Relaxed surfaces of CaNi3Al2 (Cmmm)

Miller indices refer to the conventional cell with roughly a = 5.2 Å, b = 8.5 Å, c = 4.0 Å. A slab's termination, or an adsorbate's site, needn't be the most stable one. Unless it was free, the lattice is the bulk crystal's, which may come from another functional.

A (010) slab (8 Al, 4 Ca and 12 Ni atoms), relaxed in r2SCAN with the first 12 atoms held:
24
Lattice="3.9622 0 0 0 5.2406 0 0 0 30.826" pbc="T T F"
Ni 0 2.62 11.824
Al 1.981 1.31 12.531
Al 1.981 3.93 12.531
Ni 0 0 13.238
Ni 1.981 0 14.688
Ca 0 2.62 14.688
Ni 0 0 16.138
Al 1.981 1.31 16.845
Al 1.981 3.93 16.845
Ni 0 2.62 17.552
Ca 0 0 19.002
Ni 1.981 2.62 19.002
Ni 0 0 7.84
Al 1.981 1.33 8.182
Al 1.981 3.911 8.182
Ni 0 2.62 8.734
Ca 0 0 10.402
Ni 1.981 2.62 10.371
Ni 0 2.62 20.492
Al 1.981 1.327 21.158
Al 1.981 3.914 21.158
Ni 0 0 21.833
Ni 1.981 0 23.135
Ca 0 2.62 23.401

A (110) slab (8 Al, 4 Ca and 12 Ni atoms), relaxed in r2SCAN with the first 12 atoms held:
24
Lattice="3.9622 0 0 0 5.0474 0 0 0 31.4496" pbc="T T F"
Ca 0 2.327 11.989
Al 1.981 4.851 11.989
Ni 0 4.775 13.476
Ni 1.981 0.966 14.229
Al 1.981 3.49 14.229
Ni 0 2.206 14.981
Al 1.981 2.13 16.468
Ca 0 4.654 16.468
Ni 0 2.054 17.955
Al 1.981 0.77 18.708
Ni 1.981 3.293 18.708
Ni 0 4.532 19.46
Ca 0 5.028 7.458
Al 1.981 2.627 7.604
Ni 0 2.425 9.039
Al 1.981 1.122 9.71
Ni 1.981 3.688 9.777
Ni 0 4.91 10.491
Ca 0 1.955 20.92
Al 1.981 4.461 20.974
Ni 0 4.369 22.572
Ni 1.981 0.67 22.983
Al 1.981 3.173 23.386
Ni 0 1.79 23.526

A (201) slab (20 Al, 10 Ca and 30 Ni atoms), relaxed in r2SCAN:
60
Lattice="8.628 0 0 0 9.5005 0 0 0 25.948" pbc="T T F"
Ni 0 9.214 7.976
Ca 0 6.266 8.42
Ca 4.314 1.425 8.497
Al 2.226 8.55 8.548
Al 6.402 8.55 8.548
Al 2 3.825 8.577
Al 6.628 3.825 8.577
Ni 1.421 1.423 8.749
Ni 7.206 1.423 8.749
Ni 2.889 6.093 8.8
Ni 5.738 6.093 8.8
Ni 4.314 7.867 9.611
Ni 0 3.079 9.743
Ni 2.903 0.006 10.786
Ni 5.725 0.006 10.786
Al 2.189 2.384 10.789
Al 6.439 2.384 10.789
Ca 4.314 4.714 10.823
Ni 1.423 4.783 10.771
Ni 7.205 4.783 10.771
Al 2.166 7.136 10.787
Al 6.462 7.136 10.787
Ca 0 9.455 10.794
Ni 4.314 1.678 11.873
Ni 0 6.41 11.916
Al 2.157 0.93 12.974
Al 6.471 0.93 12.974
Ca 0 3.301 12.954
Ni 2.848 3.3 12.986
Ni 5.78 3.3 12.986
Al 2.157 5.68 12.974
Al 6.471 5.68 12.974
Ni 1.466 8.06 12.962
Ca 4.314 8.059 12.994
Ni 7.162 8.06 12.962
Ni 4.314 4.95 14.032
Ni 0 0.181 14.075
Ca 0 6.646 15.125
Ni 1.411 1.853 15.162
Ca 4.314 1.905 15.154
Ni 7.217 1.853 15.162
Al 2.148 4.224 15.161
Al 6.48 4.224 15.161
Ni 2.891 6.577 15.177
Ni 5.737 6.577 15.177
Al 2.125 8.976 15.159
Al 6.503 8.976 15.159
Ni 4.314 8.281 16.205
Ni 0 3.493 16.337
Ni 1.425 5.267 17.148
Ni 7.203 5.267 17.148
Ni 2.892 0.437 17.199
Ni 5.735 0.437 17.199
Al 2.088 2.81 17.4
Al 6.54 2.81 17.4
Al 2.314 7.535 17.371
Al 6.314 7.535 17.371
Ca 0 0.434 17.451
Ca 4.314 5.094 17.528
Ni 4.314 2.146 17.972

A (130) slab (20 Al, 10 Ca and 30 Ni atoms), relaxed in r2SCAN with the first 16 atoms held:
60
Lattice="3.9622 0 0 0 17.9338 0 0 0 27.6264" pbc="T T F"
Ni 1.981 2.297 12.553
Al 1.981 6.781 12.553
Ni 1.981 11.264 12.553
Al 1.981 15.747 12.553
Ca 0 0 13.813
Ni 0 2.995 13.824
Al 1.981 4.483 13.813
Ni 0 5.972 13.803
Ca 0 8.967 13.813
Ni 0 11.962 13.824
Al 1.981 13.45 13.813
Ni 0 14.939 13.803
Al 1.981 2.186 15.074
Ni 1.981 6.67 15.074
Al 1.981 11.153 15.074
Ni 1.981 15.637 15.074
Al 1.981 15.95 7.705
Ni 1.981 2.636 7.761
Ca 0 0.353 8.564
Al 1.981 4.888 8.622
Ca 0 8.893 8.741
Al 1.981 13.573 8.668
Ni 0 3.417 8.821
Ni 0 15.005 8.777
Ni 0 12.223 8.989
Ni 0 6.07 9.19
Al 1.981 2.463 10.046
Al 1.981 11.319 9.983
Ni 1.981 6.907 10.092
Ni 1.981 15.847 10.051
Al 1.981 0.11 11.225
Ni 0 10.518 11.151
Ni 0 1.563 11.258
Ni 0 7.619 11.297
Al 1.981 9.079 11.282
Ca 0 13.541 11.301
Ni 0 16.563 11.26
Ca 0 4.555 11.363
Ca 0 4.404 16.248
Ca 0 13.336 16.349
Ni 0 16.37 16.34
Al 1.981 17.837 16.34
Ni 0 1.354 16.365
Al 1.981 8.841 16.412
Ni 0 10.315 16.378
Ni 0 7.39 16.507
Ni 1.981 2.064 17.523
Al 1.981 6.483 17.618
Ni 1.981 11.064 17.583
Al 1.981 15.577 17.567
Ni 0 2.902 18.453
Ni 0 5.532 18.618
Ni 0 14.772 18.785
Al 1.981 4.104 18.942
Ni 0 11.861 18.858
Ca 0 8.718 19.025
Al 1.981 13.32 18.991
Ca 0 17.876 18.974
Ni 1.981 15.575 19.854
Al 1.981 10.939 19.955

A (221) slab (24 Al, 12 Ca and 36 Ni atoms), relaxed in r2SCAN:
72
Lattice="5.0474 0 0 -0.3938 18.2053 0 0 0 26.718" pbc="T T F"
Ca -0.213 17.964 7.509
Ni 2.466 4.184 8.427
Al 1.223 6.382 8.412
Ni 4.728 13.213 8.444
Al 3.413 15.346 8.399
Al 2.459 1.714 8.479
Al 4.638 10.747 8.557
Ni 3.79 6.188 8.698
Ni 0.954 15.315 8.668
Ni 2.286 17.446 8.854
Ni -0.18 8.314 9.022
Ca 0.018 3.499 9.367
Ca 2.274 12.567 9.37
Ni 2.506 7.68 10.074
Ni -0.301 16.762 10.102
Ni 1.362 0.618 10.414
Al 3.923 0.664 10.374
Al 1.217 9.722 10.356
Al 2.526 5.225 10.501
Ni 3.695 9.725 10.524
Al -0.249 14.3 10.5
Ni 2.615 2.743 10.726
Ni -0.086 11.818 10.754
Ca 0.014 6.898 11.426
Ca 2.303 16.016 11.391
Ni 0.152 1.975 12.034
Ni 2.412 11.077 12.051
Al 3.905 4.042 12.372
Ni 1.385 4.064 12.392
Al 2.495 8.618 12.402
Ni 3.694 13.144 12.392
Al 1.169 13.174 12.397
Al -0.207 17.727 12.379
Ni 2.623 6.149 12.746
Ni -0.144 15.252 12.74
Ca 2.735 1.245 13.352
Ca -0.015 10.348 13.366
Ni 0.097 5.445 13.972
Ni 2.471 14.546 13.978
Al 0.226 2.975 14.316
Ni 1.335 7.53 14.326
Al 3.863 7.551 14.346
Al 2.534 12.072 14.339
Al 1.158 16.624 14.321
Ni 3.681 16.654 14.326
Ni 0.309 0.517 14.667
Ni 2.569 9.618 14.684
Ca 2.707 4.695 15.292
Ca 0.024 13.783 15.327
Ni 0.106 8.85 15.992
Ni 2.412 17.98 15.964
Ni 4.073 1.868 16.194
Al 0.195 6.369 16.217
Al 2.576 15.498 16.218
Al 3.845 10.929 16.344
Ni 1.359 10.976 16.304
Al 1.504 1.871 16.362
Ni 0.214 3.913 16.643
Ni 2.628 13.037 16.616
Ca 0.053 17.231 17.348
Ca 2.703 8.094 17.35
Ni 2.901 3.28 17.696
Ni 0.041 12.352 17.864
Ni 3.978 5.406 18.02
Ni 1.373 14.483 18.05
Al 3.13 0.846 18.161
Al 0.261 9.879 18.239
Al 1.498 5.211 18.306
Ni 0.255 7.409 18.291
Al 3.961 14.453 18.319
Ni 2.647 16.585 18.274
Ca 2.54 11.835 19.209

A (100) slab (10 Al, 5 Ca and 15 Ni atoms), relaxed in r2SCAN:
30
Lattice="3.9622 0 0 0 8.628 0 0 0 28.1216" pbc="T T F"
Al 1.981 2.559 7.549
Ca 0 8.612 8.729
Ni 0 2.94 8.865
Ni 1.981 4.298 9.144
Ni 0 5.559 9.126
Al 1.981 2.093 10.135
Al 1.981 6.522 10.066
Ni 0 1.388 11.44
Ni 0 7.17 11.387
Ni 1.981 8.608 11.353
Ca 0 4.278 11.526
Al 1.981 6.483 12.738
Al 1.981 2.095 12.763
Ni 0 2.804 14.061
Ni 1.981 4.299 14.061
Ni 0 5.769 14.061
Ca 0 8.595 14.061
Al 1.981 2.095 15.359
Al 1.981 6.483 15.384
Ca 0 4.278 16.596
Ni 0 1.388 16.682
Ni 0 7.17 16.734
Ni 1.981 8.608 16.769
Al 1.981 2.093 17.987
Al 1.981 6.522 18.055
Ni 1.981 4.298 18.978
Ni 0 5.559 18.996
Ni 0 2.94 19.257
Ca 0 8.612 19.393
Al 1.981 2.559 20.573

A (010) slab (32 Al, 16 Ca and 48 Ni atoms), relaxed in r2SCAN:
96
Lattice="6.5699 0 0 -2.9883 12.6422 0 0 0 32.2759" pbc="T T F"
Ca 0.058 0.113 7.457
Ca 4.122 3.048 7.457
Ni 3.436 0.101 7.764
Ni 0.744 3.06 7.764
Ni 2.09 1.58 9.051
Ni -0.361 4.683 9.1
Ni 1.553 11.12 9.1
Ni 3.881 7.901 9.259
Al 1.935 4.007 9.648
Al -0.423 7.084 9.556
Al 1.615 8.719 9.556
Al -0.743 11.796 9.648
Al 4.02 5.55 9.651
Al 3.742 10.253 9.651
Al 4.339 0.819 9.762
Al -0.159 2.342 9.762
Ni 1.804 6.377 10.168
Ni -0.612 9.426 10.168
Ni 4.179 3.205 10.327
Ni 3.583 12.597 10.327
Ni 5.375 1.58 11.838
Ca -0.293 4.78 11.836
Ni 2.955 4.771 11.815
Ni 0.596 7.901 11.791
Ca 3.881 7.901 11.84
Ni -1.763 11.032 11.815
Ca 1.485 11.022 11.836
Ca 2.09 1.58 11.85
Ni 4.17 3.173 13.26
Ni 1.783 6.331 13.288
Ni -0.591 9.472 13.288
Ni -2.978 12.629 13.26
Al 4.334 0.788 13.982
Al -0.153 2.372 13.982
Al 1.937 3.952 13.983
Al 4.027 5.533 13.985
Al -0.451 7.115 13.982
Al 1.643 8.688 13.982
Al 3.735 10.27 13.985
Al -0.745 11.851 13.983
Ni 2.09 1.58 14.691
Ni -0.298 4.746 14.689
Ni 3.881 7.901 14.702
Ni 1.49 11.057 14.689
Ca 0.002 0 16.138
Ni 0.891 3.162 16.138
Ca 4.179 3.16 16.138
Ca 1.786 6.321 16.138
Ni 5.07 6.316 16.138
Ca -0.594 9.482 16.138
Ni 2.692 9.487 16.138
Ni 0.301 12.641 16.138
Ni 2.09 1.58 17.585
Ni -0.298 4.746 17.587
Ni 3.881 7.901 17.574
Ni 1.49 11.057 17.587
Al 4.334 0.788 18.294
Al -0.153 2.372 18.294
Al 1.937 3.952 18.293
Al 4.027 5.533 18.291
Al -0.451 7.115 18.294
Al 1.643 8.688 18.294
Al 3.735 10.27 18.291
Al -0.745 11.851 18.293
Ni 4.17 3.173 19.016
Ni 1.783 6.331 18.988
Ni -0.591 9.472 18.988
Ni -2.978 12.629 19.016
Ca 2.09 1.58 20.426
Ni 5.375 1.58 20.438
Ca -0.293 4.78 20.44
Ca 3.881 7.901 20.436
Ca 1.485 11.022 20.44
Ni 2.955 4.771 20.461
Ni 0.596 7.901 20.485
Ni -1.763 11.032 20.461
Ni 4.179 3.205 21.949
Ni 3.583 12.597 21.949
Ni 1.804 6.377 22.108
Ni -0.612 9.426 22.108
Al 4.339 0.819 22.514
Al -0.159 2.342 22.514
Al 1.935 4.007 22.628
Al 4.02 5.55 22.625
Al 3.742 10.253 22.625
Al -0.743 11.796 22.628
Al -0.423 7.084 22.719
Al 1.615 8.719 22.719
Ni 3.881 7.901 23.017
Ni 2.09 1.58 23.225
Ni -0.361 4.683 23.176
Ni 1.553 11.12 23.176
Ni 3.436 0.101 24.512
Ni 0.744 3.06 24.512
Ca 0.058 0.113 24.819
Ca 4.122 3.048 24.819

A (110) slab (32 Al, 16 Ca and 48 Ni atoms), relaxed in r2SCAN:
96
Lattice="6.4168 0 0 3.0475 12.4665 0 0 0 32.9365" pbc="T T F"
Ca 3.952 3.083 7.538
Ca 3.011 12.137 7.598
Al 3.331 0.004 7.674
Al 0.805 3.258 7.65
Ni 1.869 1.445 8.97
Ni 5.896 4.588 9.186
Ni 7.398 10.884 9.252
Ni 3.482 7.811 9.372
Al 7.581 8.474 9.528
Al 3.638 5.432 9.608
Al 6.087 2.225 9.718
Al 5.132 11.54 9.727
Ni 4.127 0.748 9.801
Ni 1.713 3.827 9.767
Ni 5.588 6.874 9.922
Ni 3.126 10.037 9.901
Ni 7.844 6.161 10.355
Ni 5.385 9.226 10.408
Ni 3.904 3.079 10.485
Ni 9.332 12.372 10.514
Ca 1.85 1.432 11.948
Al 5.053 1.453 12.014
Al 2.585 4.582 11.964
Ca 5.789 4.569 11.992
Ca 3.333 7.659 12.018
Al 6.569 7.66 11.955
Al 4.126 10.769 12.006
Ca 7.317 10.754 12.024
Ni 3.747 2.955 13.464
Ni 7.722 6.063 13.498
Ni 5.284 9.168 13.5
Ni 9.257 12.304 13.493
Al 3.964 0.596 14.227
Ni 5.953 2.164 14.224
Al 1.516 3.705 14.207
Ni 3.514 5.278 14.201
Al 5.494 6.831 14.229
Ni 7.483 8.386 14.207
Al 3.051 9.949 14.244
Ni 5.033 11.502 14.231
Ni 1.725 1.359 14.966
Ni 5.705 4.482 14.981
Ni 3.261 7.591 14.996
Ni 7.229 10.71 14.995
Ca 3.663 2.87 16.458
Al 6.877 2.873 16.47
Al 4.428 5.993 16.472
Ca 7.633 5.983 16.464
Ca 5.182 9.114 16.473
Al 8.387 9.104 16.465
Al 5.938 12.224 16.467
Ca 9.152 12.227 16.479
Ni 5.586 4.387 17.942
Ni 3.137 7.505 17.941
Ni 1.625 1.272 17.97
Ni 7.11 10.614 17.955
Ni 3.814 0.466 18.713
Al 5.803 2.034 18.709
Ni 1.365 3.595 18.706
Al 3.347 5.148 18.692
Ni 5.332 6.711 18.729
Al 7.321 8.265 18.707
Ni 2.884 9.819 18.735
Al 4.882 11.391 18.73
Ni 3.558 2.792 19.444
Ni 7.531 5.929 19.436
Ni 5.093 9.033 19.439
Ni 9.068 12.142 19.472
Al 4.714 1.177 20.923
Al 2.272 4.327 20.931
Ca 5.498 4.343 20.912
Ca 3.066 7.438 20.918
Ca 7.026 10.528 20.945
Ca 1.501 1.199 20.989
Al 6.246 7.437 20.981
Al 3.813 10.515 20.973
Ni 3.483 2.724 22.422
Ni 7.43 5.871 22.528
Ni 8.911 12.017 22.451
Ni 4.971 8.936 22.581
Ni 3.272 5.06 23.035
Ni 7.227 8.223 23.015
Ni 5.641 1.883 23.136
Al 3.68 0.405 23.218
Al 1.266 3.557 23.21
Ni 4.685 11.269 23.17
Al 2.761 9.665 23.329
Al 5.234 6.623 23.409
Ni 2.916 7.286 23.564
Ni 5.417 4.212 23.684
Ni 6.919 10.509 23.75
Ni 1.482 1.185 23.967
Al 6.436 2.626 25.262
Ca 3.388 2.959 25.339
Al 5.593 11.839 25.286
Ca 8.863 12.013 25.398
